Relaxed structures: amorphous SiO2/HfO2 with an oxide layer of 50% Pa and 50% Ta

Each slab has the added oxide between SiO2 below and HfO2 above. Learned potentials melted, quenched and relaxed it. DFT then relaxed only its middle, for up to 12 steps.

A slab (Hf24O116Pa4Si24Ta4), relaxed in r2SCAN:
172
Lattice="10.5 0 0 0 10.5 0 0 0 30" pbc="T T F"
O 6.88 1.986 5.372
O 9.453 3.037 5.361
O 0.9 5.006 5.465
O 8.8 5.603 5.586
O 7.811 8.13 5.607
O 8.746 0.333 5.745
O 3.539 5.602 5.763
Si 8.409 1.913 5.947
O 6.226 5.941 5.865
O 4.389 0.881 6.024
Si 9.922 4.499 5.981
O 1.839 7.519 5.976
O 4.967 3.49 6.07
Si 2.026 5.938 6.229
Si 7.684 6.596 6.208
Si 5.539 1.998 6.294
O 10.185 8.838 6.294
O 2.057 10.131 6.276
Si 4.941 5.082 6.381
Si 8.664 9.329 6.355
Si 1.22 8.806 6.718
Si 3.386 0.126 7.065
O 8.416 2.32 7.519
O 10.035 4.465 7.61
O 5.978 1.661 7.84
O 1.813 5.718 7.83
O 7.998 6.759 7.822
O 3.985 9.291 7.751
O 8.048 9.364 7.875
O 4.933 5.23 7.985
O 3.024 1.074 8.309
O 1.264 8.725 8.34
O 1.68 3.224 8.407
Si 0.859 4.606 8.524
O 5.887 7.891 8.534
Si 7.259 2.281 8.634
Si 7.469 8.053 8.675
O 6.857 3.811 8.946
Si 4.512 8.521 9.052
Si 2.877 2.444 9.178
Si 5.446 4.496 9.322
O 4.164 3.425 9.514
O 3.293 7.625 9.588
Si 1.834 8.347 9.803
O 0.448 4.981 10
O 7.448 1.591 10.097
O 7.843 7.688 10.2
O 4.795 9.553 10.278
O 5.955 5.662 10.418
O 1.829 9.802 10.501
O 2.363 1.94 10.626
O 1.135 7.345 10.864
Si 7.354 6.337 11.014
O 8.571 5.262 11.114
Si 10.069 4.701 11.31
Si 2.031 0.583 11.445
O 10.031 3.114 11.518
O 5.759 3.247 11.553
Si 4.656 9.808 11.867
Ta 6.854 1.77 11.967
O 3.018 5.625 11.977
O 6.02 0.143 12.162
Si 1.662 6.507 12.171
O 3.379 0.219 12.295
O 0.682 0.835 12.3
O 0.443 5.397 12.528
O 7.136 6.892 12.51
O 8.559 1.417 12.7
Si 10.086 1.974 12.682
O 4.746 8.5 12.783
Pa 4.224 4.099 12.984
O 2.588 3.067 13.337
O 1.754 7.521 13.423
O 6.024 2.274 13.794
O 5.418 5.434 13.956
O 10.4 2.658 14.082
Pa 6.009 7.464 14.173
Hf 1.255 3.927 14.705
O 2.83 5.324 14.796
Hf 2.219 7.557 15.33
Si 5.82 2.095 15.404
O 4.184 7.496 15.373
O 7.524 8.381 15.354
O 10.447 5.177 15.634
O 4.941 3.449 15.749
O 4.863 0.826 15.768
O 0.176 7.913 15.976
O 7.2 2.014 16.222
O 2.056 3.078 16.243
O 6.28 6.325 16.315
O 2.346 9.401 16.515
Pa 4.392 5.331 16.573
O 9.796 0.629 16.661
Ta 10.413 6.309 17.09
O 2.072 6.39 17.051
Ta 7.184 8.03 17.207
O 5.54 8.86 17.227
Hf 0.327 9.593 17.212
Hf 4.142 10.293 17.264
O 8.54 6.408 17.625
Hf 8.094 1.015 17.681
Si 2.254 2.781 17.792
O 8.354 9.416 17.811
O 2.872 1.305 18.045
O 4.336 6.371 18.304
O 6.131 0.662 18.433
O 3.188 3.963 18.456
O 0.824 2.765 18.551
O 0.46 5.213 18.554
O 0.256 7.829 18.573
O 8.558 3.879 18.693
O 5.926 4.221 18.664
O 0.692 0.034 18.928
O 6.639 7.184 18.998
Ta 7.369 5.381 19.144
Hf 2.429 5.996 19.247
O 3.912 9.957 19.361
O 8.887 1.466 19.541
Pa 10.158 3.666 19.988
O 3.063 7.662 20.028
Hf 2.322 0.442 20.065
Hf 5.486 0.416 20.292
Hf 4.836 3.644 20.356
O 8.894 5.712 20.383
Hf 4.955 7.241 20.363
Hf 10.122 7.343 20.446
Hf 9.88 0.048 20.543
O 3.806 1.842 20.473
O 3.8 5.331 20.63
O 8.918 8.873 20.609
O 6.326 5.439 20.839
O 0.905 1.833 20.92
O 6.311 2.189 20.915
O 1.026 5.637 20.855
O 5.968 9.027 20.898
O 1.099 9.292 20.961
O 5.048 0.296 22.537
O 10.297 0.294 22.533
O 5.047 3.794 22.538
O 10.296 3.789 22.529
O 5.047 7.294 22.536
O 10.295 7.293 22.529
O 2.328 0.293 22.728
O 7.578 0.298 22.732
O 2.327 3.795 22.725
O 7.576 3.796 22.731
O 2.326 7.293 22.729
O 7.576 7.297 22.736
Hf 1.212 2.043 23.01
Hf 6.462 2.047 23.02
Hf 1.214 5.542 23.011
Hf 6.464 5.546 23.021
Hf 1.214 9.043 23.013
Hf 6.465 9.048 23.019
Hf 3.8 0.293 24.12
Hf 9.051 0.296 24.12
Hf 3.798 3.793 24.12
Hf 9.052 3.794 24.118
Hf 3.801 7.293 24.121
Hf 9.054 7.294 24.121
O 2.655 2.046 24.536
O 5.098 2.044 24.497
O 7.907 2.047 24.545
O 10.35 2.045 24.489
O 2.655 5.543 24.542
O 5.098 5.545 24.496
O 7.909 5.545 24.547
O 10.35 5.542 24.486
O 2.656 9.044 24.543
O 5.098 9.043 24.493
O 7.908 9.05 24.547
O 10.35 9.039 24.489

A slab (Hf24O116Pa4Si24Ta4), relaxed in r2SCAN:
172
Lattice="10.5 0 0 0 10.5 0 0 0 30" pbc="T T F"
O 8.882 0.385 5.077
O 0.942 1.291 5.17
O 3.593 0.827 5.304
O 0.524 9.231 5.299
O 6.196 0.616 5.389
O 0.556 6.672 5.531
Si 10.387 0.167 5.656
O 2.601 3.229 5.812
Si 7.65 1.052 5.922
Si 2.325 1.642 5.913
O 7.774 2.646 5.87
O 9.667 4.363 6.028
O 2.803 8.039 6.035
O 5.389 7.23 6.219
Si 1.197 8.036 6.152
Si 4.857 0.524 6.287
O 7.023 5.058 6.292
Si 8.195 3.984 6.649
O 4.294 5.002 6.623
Si 0.125 5.529 6.597
Si 5.708 5.776 6.88
Si 4.173 8.086 6.896
Si 2.924 4.26 7.027
O 4.696 9.592 6.989
O 10.269 0.291 7.267
O 1.544 5.079 7.257
O 7.701 0.554 7.474
O 2.305 1.253 7.516
O 4.858 1.587 7.545
O 9.619 6.216 7.691
O 0.794 8.129 7.749
O 8.339 3.732 8.245
O 8.791 8.791 8.171
Si 8.999 10.402 8.177
Si 3.509 1.893 8.422
O 3.242 3.494 8.432
O 3.883 7.493 8.39
Si 9.894 7.629 8.428
O 5.988 5.991 8.468
Si 4.897 6.775 9.415
O 9.199 0.164 9.749
Si 8.998 3.68 9.741
O 3.536 1.474 9.98
O 10.057 2.468 10.02
O 9.93 4.942 10.021
O 9.987 7.465 10.045
O 3.982 5.736 10.202
O 5.427 7.828 10.516
Si 10.143 1.015 10.736
O 5.126 3.346 10.777
O 7.76 3.683 10.775
O 1.121 0.33 10.929
O 2.405 3.754 10.851
Si 10.38 6.171 10.949
Si 3.667 2.702 11.039
Si 2.796 5.305 11.144
O 1.507 6.231 11.053
O 3.229 9.169 11.301
Si 6.49 3.251 11.657
Si 4.697 8.585 11.771
O 6.696 1.674 11.991
Si 1.915 9.854 11.981
O 9.551 1.082 12.242
O 5.749 9.748 12.167
O 9.796 5.942 12.441
O 3.46 2.399 12.604
O 0.841 8.781 12.611
O 3.325 5.164 12.687
Si 6.283 0.504 13
O 6.316 4.096 13.008
O 4.448 7.622 13.04
O 2.461 0.137 13.303
O 0.498 3.216 13.4
Ta 2.266 3.61 13.631
O 7.52 0.281 14.045
O 5.189 0.957 14.1
Si 0.589 8.64 14.232
Pa 9.399 1.527 14.265
O 8.568 3.55 14.321
Hf 3.496 6.531 14.375
O 1.776 5.298 14.544
Pa 9.895 5.356 14.531
O 10.095 7.441 14.664
O 2.065 8.173 14.828
O 10.422 10.041 14.78
Ta 3.392 0.706 14.899
Hf 6.561 4.273 14.965
O 2.623 2.542 15.067
O 4.705 5.043 15.233
O 7.666 5.844 15.642
O 4.296 9.59 15.644
O 6.96 8.442 15.723
O -0.001 1.926 15.982
O 2.053 0.067 16.082
O 6.854 2.788 16.255
O 3.762 7.128 16.276
Pa 6.428 10.452 16.269
O 4.439 1.473 16.437
O 10.368 4.699 16.4
O 8.454 0.208 16.5
Ta 2.719 8.723 16.823
Hf 0.045 0.079 17.031
Ta 7.244 7.206 17.106
O 0.862 8.751 17.177
Hf 0.444 3.251 17.692
O 2.503 3.771 17.67
Pa 3.91 5.467 17.926
O 5.749 6.398 17.969
O 6.179 8.986 18.015
Hf 3.647 2.058 18.104
O 8.68 7.8 18.074
O 1.507 1.413 18.248
O 9.078 2.184 18.211
O 3.42 9.977 18.193
Hf 7.107 3.05 18.251
O 5.035 3.621 18.334
O 7.876 4.894 18.284
O 2.575 7.254 18.318
O 5.979 1.103 18.437
O 10.068 10.233 18.998
O 0.076 4.04 19.404
Hf 5.101 9.967 19.384
Hf 9.024 5.169 19.928
O 3.71 1.248 20.022
O 3.446 5.463 20.038
O 0.026 6.653 19.954
Hf 9.401 8.434 19.984
Hf 9.207 1.361 20.094
Hf 1.81 0.184 20.153
Hf 2.038 7.145 20.242
O 7.868 3.146 20.302
O 3.745 8.6 20.297
O 7.93 10.245 20.409
O 7.92 6.901 20.45
O 0.994 8.863 20.534
O 0.544 1.415 20.826
O 5.414 10.275 21.434
O 5.402 3.329 21.48
O 5.355 6.787 21.645
O 8.802 4.974 21.985
O 8.9 8.576 22.015
O 8.716 1.551 22.094
Hf 4.343 1.657 22.126
Hf 4.364 5.005 22.067
O 2.863 6.863 22.125
O 2.857 10.442 22.081
O 3.019 3.292 22.17
Hf 4.449 8.495 22.204
Hf 7.306 3.309 22.402
Hf 7.305 6.812 22.401
Hf 7.306 10.31 22.405
O 6.416 1.56 23.027
O 6.417 5.06 23.02
O 6.415 8.56 23.029
O 0.391 3.3 23.058
O 0.39 6.806 23.061
O 0.39 10.304 23.07
Hf 9.828 1.558 23.774
Hf 9.829 5.058 23.762
Hf 9.828 8.558 23.77
O 3.468 1.556 23.948
O 3.47 5.06 23.946
Hf 2.142 3.305 23.995
Hf 2.143 6.807 23.997
O 3.472 8.558 23.958
Hf 2.143 10.304 24
O 8.614 3.308 24.121
O 8.612 6.802 24.117
O 8.611 10.304 24.127
O 1.102 1.558 24.843
O 1.103 5.053 24.834
O 1.101 8.553 24.842

A slab (Hf24O116Pa4Si24Ta4), relaxed in r2SCAN:
172
Lattice="10.5 0 0 0 10.5 0 0 0 30" pbc="T T F"
O 8.595 2.858 5.339
O 0.786 3.398 5.515
O 10.207 0.818 5.603
O 5.875 2.416 5.66
O 2.65 5.409 5.677
O 3.262 2.797 5.814
Si 10.053 2.413 5.941
O 3.583 8.041 5.887
O 1.741 9.798 5.879
O 4.184 0.282 6.099
Si 7.246 3.088 6.24
Si 2.167 3.931 6.218
Si 4.482 1.883 6.344
O 9.866 8.601 6.297
Si 0.245 10.005 6.413
O 7.181 4.684 6.523
O 5.073 6.066 6.451
Si 3.532 6.531 6.491
O 7.477 7.368 6.489
Si 3.209 9.513 6.475
Si 6.567 6.095 7.026
Si 8.673 8.107 7.321
O 7.49 2.323 7.649
O 10.048 2.59 7.551
O 4.572 2.184 7.934
O 2.063 4.099 7.853
O 2.935 6.519 8.012
O 0.291 10.341 8.004
O 3.147 9.309 8.077
O 8.343 9.506 8.116
Si 8.811 2.454 8.571
O 6.499 6.269 8.647
O 8.938 7.068 8.59
Si 2.335 5.307 8.924
Si 9.527 10.202 9.013
O 8.996 1.139 9.489
Si 4.658 1.591 9.477
O 8.577 3.659 9.634
O 0.914 5.557 9.638
Si 7.629 6.934 9.604
Si 3.288 9.485 9.656
O 5.946 0.532 9.77
O 3.382 0.607 9.886
O 3.508 4.992 9.963
O 7.174 8.403 10.19
O 4.664 8.812 10.181
O 10.034 9.454 10.341
O 4.648 2.873 10.451
O 2.18 8.678 10.52
Si 6.048 9.548 10.504
O 7.921 5.923 10.818
Si 8.511 4.425 11.057
Si 0.888 5.122 11.207
Si 3.612 3.963 11.299
O 1.944 3.955 11.508
O 9.976 4.563 11.676
Si 1.866 7.951 11.946
Si 10.226 9.903 11.875
O 1.138 6.522 11.963
O 0.274 0.92 12.131
O 6.172 9.846 12.127
O 7.727 3.652 12.253
O 4.234 5.15 12.354
O 8.785 9.771 12.539
O 3.634 2.699 12.56
O 0.801 8.963 12.651
O 3.21 7.651 12.794
Si 7.366 9.829 13.245
Si 3.784 6.247 13.427
Pa 4.7 1.697 13.848
Si 7.36 4.021 13.801
Ta 0.863 1.375 13.89
O 7.331 5.632 13.959
O 7.156 0.686 14.088
O 5.931 3.353 14.066
O 1.061 3.157 14.162
O 7.365 8.513 14.222
O 2.5 0.643 14.349
O 4.993 6.906 14.356
O 2.854 5.69 14.646
O 8.308 3.415 15.027
O 10.085 0.722 15.066
Ta 6.707 7.028 15.15
O 4.916 0.417 15.487
O 3.656 2.73 15.472
Hf 2.031 4.071 15.719
O 0.042 4.835 15.895
Pa 8.13 1.143 16.117
O 2.856 8.916 16.188
O 7.711 5.912 16.505
Pa 3.66 7.193 16.646
O 5.892 8.02 16.597
Pa 3.312 0.763 16.736
Ta 9.014 4.39 16.728
O 4.999 5.611 16.802
O 1.614 2.445 16.945
O 6.594 2.126 16.979
O 7.638 9.946 17.116
O 2.182 5.566 17.197
O 9.379 2.561 17.34
Hf 6.326 5.865 18.326
O 4.41 9.98 18.261
O 1.903 0.34 18.37
O 4.089 2.042 18.43
O 7.473 4.156 18.404
O 9.833 4.896 18.45
Hf 6.343 9.216 18.547
O 7.555 7.495 18.613
O 2.188 7.732 18.628
Hf 0.804 2.08 18.812
O 10.157 7.588 18.762
O 9.92 0.384 18.886
Hf 6.09 2.611 18.914
O 4.936 7.325 18.903
Hf 1.129 5.898 18.966
O 6.683 0.641 19.249
O 1.609 3.946 19.187
Hf 0.807 9.278 19.158
O 5.092 4.472 19.387
Hf 3.735 0.53 20.07
Hf 3.356 3.762 20.206
Hf 8.795 4.214 20.166
Ta 8.778 7.53 20.156
Hf 3.522 7.802 20.235
Hf 8.475 0.715 20.281
O 2.787 5.847 20.337
O 7.758 9.2 20.291
O 2.264 1.933 20.357
O 7.564 2.586 20.403
O 7.656 5.901 20.444
O 10.047 2.44 20.5
O 2.344 9.455 20.486
O 4.867 2.221 20.726
O 10.248 5.873 20.7
O 4.95 9.307 20.686
O 10.181 9.078 20.765
O 3.783 0.542 22.315
O 9.033 0.547 22.309
O 3.779 4.045 22.313
O 9.027 4.047 22.31
O 3.781 7.545 22.316
O 9.03 7.539 22.312
O 1.058 0.54 22.511
O 6.31 0.542 22.502
O 1.056 4.042 22.515
O 6.306 4.042 22.503
O 1.058 7.535 22.514
O 6.308 7.542 22.504
Hf 5.192 2.291 22.794
Hf 10.444 2.291 22.797
Hf 5.192 5.792 22.793
Hf 10.442 5.788 22.802
Hf 5.192 9.292 22.797
Hf 10.445 9.289 22.796
Hf 2.529 0.539 23.9
Hf 7.779 0.542 23.892
Hf 2.53 4.039 23.901
Hf 7.776 4.041 23.894
Hf 2.53 7.538 23.903
Hf 7.777 7.54 23.895
O 1.381 2.29 24.327
O 3.823 2.29 24.266
O 6.629 2.291 24.32
O 9.07 2.293 24.265
O 1.383 5.789 24.333
O 3.826 5.792 24.269
O 6.63 5.792 24.318
O 9.071 5.79 24.274
O 1.381 9.287 24.326
O 3.823 9.294 24.272
O 6.631 9.292 24.32
O 9.071 9.294 24.263

A slab (Hf24O116Pa4Si24Ta4), relaxed in r2SCAN:
172
Lattice="10.5 0 0 0 10.5 0 0 0 30" pbc="T T F"
O 8.186 3.61 5.445
O 2.804 2.815 5.464
O 5.684 2.677 5.612
O 4.209 0.537 5.675
O 9.304 6.249 5.702
O 7.726 0.898 5.829
O 0.268 4.088 5.785
O 0.856 7.983 5.887
Si 4.201 2.12 6.037
Si 7.235 2.443 6.12
Si 9.264 4.665 6.119
O 8.827 8.846 6.128
O 6.186 9.282 6.108
O 3.549 8.567 6.195
Si 1.425 3.113 6.356
Si 9.853 7.605 6.438
Si 4.667 9.713 6.496
Si 7.643 9.903 6.521
O 0.707 1.694 6.75
Si 2.077 8.446 6.87
O 1.689 9.894 7.475
O 4.124 2.274 7.643
O 7.365 2.613 7.742
O 1.978 3.761 7.741
O 8.797 4.752 7.673
Si 0.971 0.713 8.032
O 2.145 7.383 8.103
O 10.065 7.369 8.064
O 4.688 10.034 8.084
O 7.71 10.076 8.132
Si 2.926 2.761 8.61
Si 7.881 3.848 8.66
O 10.11 0.345 8.795
O 1.993 1.491 9.04
Si 0.854 7.152 9.068
O 6.801 4.825 9.332
Si 8.703 10.306 9.364
O 0.941 5.625 9.627
Si 4.496 10.116 9.663
O 8.781 3.244 9.917
O 3.031 3.874 9.913
O 6.143 7.193 10.089
O 8.994 8.914 10.12
O 4.276 1.139 10.194
O 3.399 9.038 10.154
O 0.946 8.132 10.332
O 8.056 0.844 10.391
O 5.866 9.714 10.412
Si 7.029 5.902 10.503
Si 2.107 5.084 10.633
O 8.574 6.406 10.801
Si 8.809 2.092 11.117
O 2.873 6.54 11.091
Si 2.408 8.161 11.113
Si 6.009 8.354 11.208
Si 8.833 7.926 11.354
O 10.213 1.458 11.697
Si 4.079 1.644 11.731
O 4.849 3.07 11.848
O 6.389 5.385 11.892
O 1.493 4.547 12.045
O 7.402 8.343 12.048
O 2.51 1.657 12.065
O 7.947 2.585 12.392
O 4.932 8.058 12.352
O 2.069 9.063 12.404
O 9.661 8.22 12.723
O 4.839 0.639 12.796
Ta 5.111 4.55 13.018
Pa 1.095 0.45 13.096
O 7.56 10.432 13.534
O 3.488 3.977 13.911
Si 5.22 7.759 13.941
Hf 7.106 1.787 14.005
O 4.702 6.216 14.107
Ta 8.435 8.909 14.12
Pa 1.324 4.207 14.171
Si 4.357 0.118 14.312
O 0.669 2.182 14.343
O 6.144 3.727 14.284
O 2.781 0.416 14.417
O 6.75 7.794 14.484
O 0.649 6.113 14.625
O 4.501 9.027 14.649
O 9.973 10.096 14.673
O 5.457 0.99 15.178
O 8.239 1.854 15.554
O 9.27 4.638 15.582
O 8.927 7.764 15.616
O 2.381 4.715 16.029
Pa 4.587 4.155 16.222
Ta 10.293 6.52 16.317
O 7.27 9.684 16.272
O 3.364 2.413 16.458
O 6.322 5.553 16.513
Pa 10.136 0.832 16.684
Ta 7.911 4.403 16.831
O 0.848 7.987 16.824
O 6.31 3.003 16.892
O 1.794 0.298 17.022
Hf 7.128 7.76 17.027
O 0.404 2.634 17.144
Hf 6.554 0.827 17.151
O 8.552 6.204 17.528
Si 3.033 1.217 17.571
O 0.483 5.455 17.685
O 4.532 0.574 17.807
O 8.44 1.044 17.932
Hf 1.734 3.954 17.885
O 5.35 7.814 17.89
O 3.919 4.476 18.176
O 8.53 3.709 18.393
O 8.074 8.47 18.616
Hf 1.362 8.777 18.593
O 10.316 10.113 18.654
O 2.679 2.226 18.821
O 6.527 0.157 19.212
O 2.817 7.208 19.204
O 2.786 9.944 19.268
Hf 4.939 6.982 19.632
O 0.348 7.38 19.749
O 6.771 6.28 19.828
Hf 8.517 10.391 19.754
O 5.989 3.433 19.868
O 1.809 4.437 19.851
Hf 4.586 10.418 19.888
Hf 8.607 7.017 20.05
Hf 3.995 3.471 20.068
Hf 7.915 3.515 20.307
O 8.848 1.738 20.619
Hf 1.81 6.258 20.555
O 9.171 5.139 20.742
O 4.753 8.611 20.734
O 4.256 1.618 20.817
O 4.019 5.408 20.777
O 9.045 8.786 20.869
O 2.739 3.434 22.415
O 7.99 3.442 22.418
O 2.745 6.94 22.414
O 7.993 6.938 22.419
O 2.743 10.445 22.418
O 7.994 10.438 22.419
O 0.018 3.439 22.614
O 5.268 3.437 22.612
O 0.02 6.938 22.608
O 5.271 6.94 22.615
O 0.02 10.438 22.616
O 5.272 10.439 22.609
Hf 4.153 1.687 22.902
Hf 9.406 1.688 22.902
Hf 4.157 5.188 22.898
Hf 9.404 5.189 22.902
Hf 4.158 8.69 22.9
Hf 9.406 8.687 22.902
Hf 1.491 3.437 24.001
Hf 6.739 3.437 24.002
Hf 1.492 6.937 23.997
Hf 6.743 6.938 24.005
Hf 1.492 10.438 24.003
Hf 6.741 10.438 24.002
O 0.343 1.689 24.43
O 2.785 1.69 24.378
O 5.592 1.687 24.428
O 8.033 1.691 24.373
O 0.345 5.191 24.427
O 2.786 5.187 24.368
O 5.594 5.188 24.427
O 8.036 5.19 24.377
O 0.345 8.685 24.428
O 2.786 8.69 24.369
O 5.595 8.692 24.43
O 8.036 8.688 24.375

A slab (Hf24O116Pa4Si24Ta4), relaxed in r2SCAN:
172
Lattice="10.5 0 0 0 10.5 0 0 0 30" pbc="T T F"
O 7.322 1.73 5.401
O 6.641 9.567 5.48
O 9.236 10.458 5.509
O 0.609 8.67 5.625
O 7.77 4.581 5.718
O 7.495 7.1 5.666
O 1.306 0.767 5.869
O 10.034 6.24 5.932
Si 7.697 0.242 5.953
O 2.22 6.694 6.126
O 4.83 7.526 6.068
Si 6.352 8.117 6.212
Si 0.179 10.134 6.164
O 3.028 2.708 6.339
Si 7.357 3.101 6.307
Si 8.454 5.959 6.308
O 4.219 4.967 6.428
Si 0.727 7.261 6.426
Si 3.73 6.478 6.692
O 5.844 3.1 6.924
Si 1.938 1.7 7.041
Si 4.263 3.494 7.095
O 8.655 2.882 7.236
O 7.672 0.173 7.587
O 0.671 2.4 7.842
O 6.643 8.289 7.795
O 0.143 10.117 7.794
O 8.443 6.073 7.942
O 0.541 7.594 8.027
O 2.887 0.908 8.127
O 3.634 6.554 8.29
Si 9.725 2.888 8.423
Si 7.491 9.409 8.596
O 3.903 3.24 8.688
Si 0.024 8.908 8.874
O 8.89 8.731 8.978
O 10.012 4.357 9.058
Si 3.565 1.78 9.353
Si 9.1 5.645 9.352
O 9.262 1.967 9.651
Si 3.276 6.097 9.772
O 1.988 5.054 9.904
O 6.706 9.764 9.931
O 4.939 1.151 9.954
O 10.165 6.589 10.154
O 7.929 5.314 10.417
O 4.636 5.566 10.436
O 0.392 9.336 10.377
O 2.559 1.912 10.604
O 2.385 7.246 10.632
Si 6.139 0.478 10.788
Si 1.108 6.161 10.757
O 7.312 1.484 11.215
Si 8.889 1.873 11.217
O 9.931 0.808 11.864
Si 7.854 4.723 11.925
Si 10.249 9.658 11.883
O 8.834 3.358 11.972
Si 4.734 5.006 11.976
Si 2.846 2.44 12.119
O 3.946 3.603 12.069
O 5.678 10.323 12.21
O 6.286 4.564 12.271
O 0.892 5.88 12.321
O 8.713 9.162 12.342
O 1.473 2.939 12.785
O 4.046 6.146 12.852
O 0.756 8.922 12.886
O 3.478 9.107 12.865
O 3.515 1.253 13.006
O 8.475 5.703 13.061
Si 4.341 10.392 13.182
Pa 2.379 7.435 13.58
Pa 0.476 4.354 14.008
Pa 7.506 9.375 14.056
O 8.122 0.933 14.179
O 6.624 7.508 14.443
O 2.034 5.453 14.526
O 5.132 10.364 14.609
O 8.467 3.931 14.882
Ta 8.01 6.025 14.97
O 3.877 7.633 15.037
O 8.889 8.001 15.017
O 10.092 5.904 15.237
Ta 7.918 2.261 15.506
O 1.139 0.281 15.659
O 0.909 3.098 15.682
O 6.389 5.361 15.662
O 1.288 7.921 15.665
O 6.203 2.152 16.162
Pa 5.145 6.982 16.418
O 7.109 9.966 16.354
Ta 10.247 7.525 16.478
Hf 5.075 0.493 16.564
Ta 1.357 1.606 16.731
O 9.116 1.9 16.825
O 8.448 6.239 16.946
O 4.424 9.122 17.043
O 3.316 1.515 17.064
O 3.727 5.767 17.115
O 9.512 9.137 17.25
Si 8.001 9.508 17.69
O 0.063 6.824 18.329
O 0.462 1.158 18.433
O 7.197 8.285 18.36
O 5.291 0.518 18.643
O 7.768 3.756 18.58
O 8.052 0.285 18.717
O 10.278 3.839 18.713
Hf 8.996 5.404 18.749
O 2.511 3.701 18.752
O 5.052 7.141 18.785
Hf 9.015 2.157 18.921
O 4.987 3.775 18.856
Hf 3.952 9.024 18.969
Hf 3.72 5.462 19.121
Hf 3.726 2.086 19.218
O 2.55 7.69 19.216
O 2.757 0.061 19.365
O 7.526 5.772 20.087
Hf 6.412 3.874 20.227
Hf 0.913 7.217 20.214
Hf 6.595 0.322 20.332
Hf 1.042 0.458 20.293
Hf 1.125 3.816 20.255
Hf 6.542 7.544 20.261
O 7.575 2.103 20.439
O 2.185 5.548 20.473
O 0.222 9.104 20.619
O 2.275 2.127 20.66
O 10.204 2.055 20.698
O 10.145 5.593 20.651
O 5.022 9.121 20.67
O 5.058 2.057 20.759
O 5.03 5.514 20.758
O 7.571 9.139 20.789
O 0.926 0.341 22.394
O 6.176 0.341 22.384
O 0.925 3.839 22.391
O 6.173 3.844 22.384
O 0.927 7.345 22.39
O 6.175 7.34 22.382
O 3.648 0.345 22.576
O 8.901 0.342 22.584
O 3.644 3.842 22.576
O 8.899 3.843 22.583
O 3.649 7.343 22.583
O 8.897 7.345 22.578
Hf 4.764 2.094 22.863
Hf 10.016 2.093 22.875
Hf 4.761 5.591 22.865
Hf 10.012 5.595 22.869
Hf 4.764 9.094 22.863
Hf 10.016 9.092 22.874
Hf 2.183 0.342 23.975
Hf 7.428 0.341 23.97
Hf 2.178 3.84 23.973
Hf 7.425 3.842 23.97
Hf 2.178 7.342 23.974
Hf 7.425 7.342 23.968
O 6.132 2.095 24.337
O 0.88 5.596 24.342
O 6.128 5.593 24.34
O 0.886 9.091 24.349
O 6.132 9.093 24.338
O 0.883 2.093 24.351
O 3.328 2.092 24.392
O 8.573 2.092 24.396
O 3.322 5.588 24.394
O 8.57 5.595 24.393
O 3.328 9.095 24.393
O 8.574 9.09 24.397
